Relaxed structures: Fd-3m CoCr2O4(111) on 4H SiC(10-10)

2 cells of CoCr2O4(111) on 2 of SiC(10-10), with [10-1] along [1-210]; the film is strained by +4.7% and −1.0% in the plane and −1.1% along its normal. The learned potential PET-MAD placed the film on the substrate, for up to three pairs of terminations. DFT then relaxed up to 6 Å on each side of the interface, with the rest of the substrate held and the rest of the film rigid, and the same atoms of each slab alone.

The strained slab of Fd-3m CoCr2O4(111) alone (16 Co, 32 Cr and 64 O atoms), relaxed in r2SCAN+rVV10:
112
Lattice="6.1479 0 0 0 10.0628 0 0 0 34.56" pbc="T T F"
O 2.307 2.849 6.764
Cr 3.052 1.69 7.828
Co 1.99 4.196 8.006
Co 0.098 9.955 8.935
O 1.856 0.713 9.018
O 4.553 0.753 8.96
O 1.478 5.623 9.094
O 3.185 3.025 9.192
O 0.237 3.141 9.242
O 0.111 8.141 9.179
O 3.256 8.15 9.187
Cr 1.698 7.314 10.058
Cr 4.783 2.326 10.171
Cr 4.764 7.438 10.165
Cr 3.223 9.826 10.15
Cr 1.694 2.273 10.269
Cr 0.279 4.787 10.274
O 3.258 1.459 11.216
O 0.119 6.517 11.17
O 3.23 6.592 11.224
O 0.127 1.542 11.282
O 4.936 3.897 11.344
O 1.866 8.911 11.299
O 4.575 8.92 11.34
O 1.524 3.877 11.417
Co 3.252 4.768 11.916
Co 0.17 9.742 11.91
Cr 3.19 8.092 12.528
Cr 0.116 3.063 12.572
Co 0.125 6.457 13.136
Co 3.204 1.413 13.167
O 1.516 2.301 13.775
O 4.882 2.3 13.776
O 0.125 4.577 13.789
O 1.808 7.332 13.776
O 4.59 7.332 13.775
O 3.199 9.609 13.789
O 3.199 4.728 13.871
O 0.125 9.76 13.871
Cr 0.125 1.384 14.911
Cr 1.661 3.899 14.909
Cr 4.736 3.9 14.909
Cr 3.199 6.415 14.911
Cr 1.662 8.931 14.909
Cr 4.735 8.93 14.909
O 0.125 3.071 15.948
O 3.199 8.103 15.948
O 1.516 0.466 16.044
O 4.883 0.466 16.044
O 3.199 3.221 16.029
O 1.809 5.498 16.044
O 4.59 5.497 16.044
O 0.125 8.253 16.029
Co 3.199 1.352 16.654
Co 0.125 6.383 16.654
Cr 3.199 4.737 17.281
Cr 0.125 9.768 17.281
Co 0.126 3.092 17.907
Co 3.2 8.124 17.907
O 0.125 1.223 18.531
O 1.808 3.977 18.518
O 4.59 3.978 18.517
O 3.199 6.254 18.531
O 1.516 9.009 18.517
O 4.882 9.009 18.518
O 3.199 1.374 18.613
O 0.125 6.405 18.613
Cr 1.661 0.545 19.651
Cr 4.736 0.545 19.651
Cr 3.199 3.061 19.654
Cr 1.662 5.577 19.651
Cr 4.735 5.576 19.651
Cr 0.125 8.092 19.654
O 3.199 4.748 20.691
O 0.125 9.78 20.691
O 1.809 2.143 20.786
O 4.59 2.143 20.786
O 0.125 4.899 20.772
O 1.516 7.175 20.786
O 4.883 7.175 20.786
O 3.199 9.93 20.772
Co 0.135 3.035 21.411
Co 3.187 8.052 21.436
Cr 3.203 1.368 21.994
Cr 0.096 6.389 22.065
Co 3.269 4.719 22.631
Co 0.23 9.67 22.662
O 4.661 0.536 23.099
O 1.915 0.491 23.226
O 1.52 5.456 23.212
O 3.226 2.858 23.318
O 4.917 5.579 23.299
O 0.176 2.989 23.383
O 0.188 7.851 23.375
O 3.109 8 23.456
Cr 4.802 2.088 24.285
Cr 3.443 9.675 24.27
Cr 1.743 1.994 24.438
Cr 0.117 4.632 24.417
Cr 1.753 6.938 24.389
Cr 4.83 7.131 24.709
O 3.335 1.2 25.345
O 0.157 1.28 25.297
O 0.251 6.266 25.431
O 3.224 6.315 25.444
O 4.939 3.667 25.599
O 4.541 8.819 25.558
O 1.499 3.544 25.746
Co 3.189 4.482 25.821
Co 5.037 0.197 26.659
Cr 0.064 2.633 26.656
O 5.508 1.554 27.871

The interface (56 C, 16 Co, 32 Cr, 64 O and 56 Si atoms), relaxed in r2SCAN+rVV10:
224
Lattice="6.1479 0 0 0 10.0628 0 0 0 51.84" pbc="T T F"
C 1.536 0.694 6.646
C 4.61 0.694 6.646
Si 1.536 2.399 6.708
Si 4.61 2.399 6.708
C 3.072 3.258 7.265
C 6.146 3.258 7.265
Si 3.072 9.985 7.256
Si 6.146 9.985 7.256
C 3.071 8.194 7.493
C 6.146 8.194 7.493
Si 3.072 5.066 7.562
Si 6.146 5.066 7.562
Si 1.535 7.62 8.227
Si 4.609 7.62 8.227
C 1.536 5.689 8.299
C 4.61 5.689 8.299
C 3.073 0.627 9.173
C 6.147 0.627 9.173
Si 0 2.467 9.208
Si 3.074 2.467 9.208
Si 1.536 0.002 10.044
Si 4.61 0.002 10.044
C 1.536 3.169 10.032
C 4.61 3.169 10.032
Si 1.537 5.047 10.104
Si 4.611 5.047 10.104
C 1.536 8.179 10.081
C 4.61 8.179 10.081
C 3.073 5.664 10.949
C 6.147 5.664 10.949
Si 0 7.579 10.942
Si 3.074 7.579 10.942
C 1.537 0.625 11.838
C 4.611 0.625 11.838
Si 1.537 2.516 11.838
Si 4.611 2.516 11.838
Si 0 0.001 12.725
Si 3.074 0.001 12.725
C 0 3.147 12.725
C 3.074 3.147 12.725
Si 0 5.033 12.725
Si 3.074 5.033 12.725
C 0 8.178 12.725
C 3.074 8.178 12.725
C 1.537 5.656 13.613
C 4.611 5.656 13.613
Si 1.537 7.548 13.613
Si 4.611 7.548 13.613
C 0 0.625 14.5
C 3.074 0.625 14.5
Si 0 2.516 14.5
Si 3.074 2.516 14.5
Si 1.537 0.001 15.387
Si 4.611 0.001 15.387
C 1.537 3.147 15.387
C 4.611 3.147 15.387
Si 1.537 5.033 15.387
Si 4.611 5.033 15.387
C 1.537 8.178 15.387
C 4.611 8.178 15.387
C 0 5.656 16.275
C 3.074 5.656 16.275
Si 0 7.548 16.275
Si 3.074 7.548 16.275
C 1.537 0.625 17.162
C 4.611 0.625 17.162
Si 1.537 2.516 17.162
Si 4.611 2.516 17.162
Si 0 0.001 18.049
Si 3.074 0.001 18.049
C 0 3.147 18.049
C 3.074 3.147 18.049
Si 0 5.033 18.049
Si 3.074 5.033 18.049
C 0 8.178 18.049
C 3.074 8.178 18.049
C 1.537 5.656 18.937
C 4.611 5.656 18.937
Si 1.537 7.548 18.937
Si 4.611 7.548 18.937
C 3.076 0.617 19.819
C 6.135 0.62 19.841
Si 3.08 2.515 19.82
Si 6.135 2.515 19.836
Si 4.592 0.004 20.748
C 4.603 3.142 20.746
C 1.537 3.151 20.672
Si 1.548 5.036 20.686
Si 4.614 5.033 20.687
C 1.534 8.169 20.748
Si 1.542 10.046 20.693
C 4.618 8.186 20.765
C 3.087 5.684 21.503
C 0.007 5.623 21.571
Si 3.078 7.549 21.649
Si 0.009 7.566 21.689
C 1.569 0.613 22.43
Si 1.614 2.496 22.418
C 4.536 0.625 22.553
Si 4.528 2.521 22.568
Si 3.111 5.056 23.237
Si 0.006 0.196 23.351
C 0.064 2.888 23.402
C 3.018 3.208 23.382
Si 0.001 5.029 23.353
C 3.076 8.16 23.521
Si 3 10.04 23.489
C 0.041 8.303 23.598
C 1.563 5.627 24.046
C 4.63 5.708 24.05
Si 4.643 7.514 24.345
O 0.116 1.676 24.388
Si 1.565 7.416 24.378
Cr 1.706 3.86 25.072
Co 1.683 0.752 25.603
Co 4.716 5.051 25.871
O 4.655 7.676 26.04
O 1.628 7.529 26.111
O 0.105 9.967 26.307
O 0.35 4.694 26.359
O 2.941 4.699 26.352
O 1.713 2.411 26.488
O 4.744 2.459 26.504
Cr 0.092 8.32 27.227
Cr 3.17 8.313 27.239
Cr 4.826 0.742 27.321
Cr 1.643 5.696 27.375
Cr 0.144 3.165 27.491
Cr 3.217 3.159 27.495
O 4.694 9.043 28.266
O 0.271 6.687 28.422
O 3.03 6.702 28.403
O 1.647 8.937 28.371
O 4.752 3.941 28.548
O 1.667 4.063 28.48
O 3.406 1.519 28.558
O 6.097 1.537 28.586
Co 1.684 0.711 29.084
Co 4.731 5.825 29.069
Cr 1.649 7.44 29.674
Cr 4.735 2.377 29.754
Co 4.73 9.077 30.28
Co 1.659 4.042 30.402
O 3.342 3.158 30.945
O 6.124 3.157 30.945
O 0.268 8.189 30.945
O 3.05 8.188 30.945
O 1.659 0.73 31.04
O 4.732 0.881 30.958
O 4.733 5.761 31.04
O 1.658 5.912 30.958
Cr 0.12 1.559 32.078
Cr 3.196 1.558 32.078
Cr 4.732 4.074 32.081
Cr 0.122 6.59 32.078
Cr 3.194 6.59 32.078
Cr 1.658 9.105 32.081
O 4.732 2.387 33.118
O 1.659 7.418 33.118
O 1.659 2.236 33.199
O 3.342 4.992 33.213
O 6.124 4.992 33.213
O 4.733 7.268 33.199
O 0.268 10.023 33.213
O 3.05 10.023 33.213
Co 1.659 4.106 33.823
Co 4.733 9.137 33.823
Cr 1.658 0.721 34.45
Cr 4.732 5.752 34.45
Co 4.733 2.365 35.076
Co 1.659 7.397 35.076
O 0.268 1.48 35.687
O 3.05 1.48 35.687
O 4.732 4.235 35.7
O 3.342 6.512 35.687
O 6.124 6.511 35.687
O 1.658 9.266 35.7
O 1.659 4.084 35.782
O 4.733 9.115 35.782
Cr 1.658 2.397 36.823
Cr 0.12 4.913 36.821
Cr 3.196 4.912 36.82
Cr 4.732 7.428 36.823
Cr 0.122 9.944 36.82
Cr 3.194 9.945 36.821
O 4.733 0.559 37.941
O 1.659 0.71 37.86
O 1.659 5.591 37.941
O 4.732 5.741 37.86
O 0.268 3.314 37.955
O 3.05 3.315 37.955
O 3.342 8.346 37.955
O 6.124 8.346 37.955
Co 4.743 2.423 38.581
Co 1.646 7.469 38.606
Cr 1.662 4.09 39.165
Cr 4.703 9.132 39.235
Co 1.727 0.739 39.801
Co 4.837 5.85 39.833
O 3.121 4.923 40.269
O 6.126 0.002 40.383
O 0.375 4.968 40.397
O 1.684 2.6 40.487
O 4.795 7.669 40.545
O 3.376 9.942 40.468
O 4.784 2.47 40.554
O 1.569 7.522 40.626
Cr 1.902 5.846 41.44
Cr 3.26 3.37 41.454
Cr 4.721 0.825 41.586
Cr 0.2 3.464 41.608
Cr 0.211 8.583 41.559
Cr 3.287 8.389 41.881
O 4.763 4.18 42.469
O 1.794 4.258 42.515
O 1.68 9.205 42.616
O 4.856 9.254 42.599
O 2.997 6.701 42.73
O 3.396 1.791 42.767
O 6.106 1.914 42.917
Co 1.646 0.977 42.991
Cr 4.672 2.824 43.825
Co 3.485 5.256 43.829
O 3.955 3.897 45.04

The strained slab of Fd-3m CoCr2O4(111) alone (16 Co, 32 Cr and 64 O atoms), relaxed in r2SCAN+rVV10:
112
Lattice="6.1479 0 0 0 10.0628 0 0 0 34.56" pbc="T T F"
O 0.919 2.606 6.763
Cr 1.663 3.765 7.828
Co 0.602 1.259 8.005
Co 4.857 5.564 8.933
O 0.468 4.743 9.017
O 3.165 4.703 8.96
O 0.09 9.895 9.093
O 4.996 2.315 9.242
O 1.797 2.431 9.191
O 1.867 7.368 9.186
O 4.87 7.378 9.178
Cr 1.835 5.692 10.149
Cr 0.309 8.204 10.057
Cr 3.394 3.13 10.17
Cr 3.375 8.081 10.164
Cr 5.039 0.669 10.273
Cr 0.306 3.183 10.268
O 1.869 3.997 11.215
O 1.842 8.927 11.223
O 4.878 9.002 11.169
O 3.548 1.559 11.343
O 4.886 3.913 11.281
O 0.477 6.608 11.298
O 3.186 6.598 11.34
O 0.135 1.579 11.417
Co 1.864 0.688 11.915
Co 4.929 5.776 11.91
Cr 1.802 7.427 12.527
Cr 4.875 2.393 12.571
Co 4.884 9.062 13.135
Co 1.815 4.043 13.166
O 4.884 0.879 13.788
O 0.127 3.155 13.775
O 3.493 3.156 13.775
O 1.81 5.91 13.788
O 0.419 8.187 13.775
O 3.201 8.186 13.775
O 1.81 0.728 13.87
O 4.885 5.759 13.87
Cr 0.272 1.557 14.908
Cr 3.347 1.556 14.908
Cr 4.884 4.072 14.911
Cr 0.273 6.588 14.908
Cr 3.346 6.588 14.908
Cr 1.81 9.103 14.911
O 4.884 2.385 15.948
O 1.81 7.416 15.948
O 1.81 2.234 16.029
O 0.127 4.99 16.043
O 3.494 4.989 16.043
O 4.884 7.266 16.029
O 0.42 10.021 16.043
O 3.201 10.021 16.043
Co 1.81 4.104 16.653
Co 4.884 9.135 16.653
Cr 1.81 0.719 17.28
Cr 4.884 5.75 17.28
Co 4.885 2.364 17.906
Co 1.811 7.395 17.906
O 0.419 1.478 18.517
O 3.201 1.478 18.517
O 4.884 4.233 18.53
O 0.127 6.509 18.517
O 3.493 6.51 18.517
O 1.81 9.264 18.53
O 1.81 4.082 18.612
O 4.885 9.113 18.612
Cr 1.81 2.395 19.653
Cr 0.272 4.911 19.651
Cr 3.347 4.91 19.65
Cr 4.884 7.426 19.653
Cr 0.273 9.942 19.65
Cr 3.346 9.943 19.651
O 1.81 0.708 20.69
O 4.884 5.739 20.69
O 4.884 0.557 20.771
O 0.42 3.312 20.785
O 3.201 3.313 20.785
O 1.81 5.589 20.771
O 0.127 8.344 20.785
O 3.494 8.344 20.785
Co 4.894 2.421 21.412
Co 1.797 7.467 21.436
Cr 1.814 4.088 21.995
Cr 4.855 9.13 22.065
Co 1.878 0.737 22.631
Co 4.989 5.848 22.663
O 3.272 4.921 23.099
O 0.129 0 23.213
O 0.527 4.966 23.227
O 1.836 2.598 23.317
O 3.527 9.94 23.298
O 4.936 2.468 23.384
O 4.947 7.667 23.375
O 1.72 7.52 23.456
Cr 3.412 3.368 24.284
Cr 2.054 5.844 24.27
Cr 4.873 0.823 24.416
Cr 0.352 3.462 24.438
Cr 0.362 8.581 24.389
Cr 3.439 8.387 24.711
O 4.914 4.178 25.299
O 1.946 4.256 25.345
O 1.832 9.203 25.446
O 5.008 9.252 25.429
O 3.548 1.789 25.597
O 3.149 6.699 25.56
O 0.11 1.912 25.747
Co 1.798 0.975 25.821
Cr 4.824 2.822 26.655
Co 3.637 5.254 26.659
O 4.107 3.896 27.87
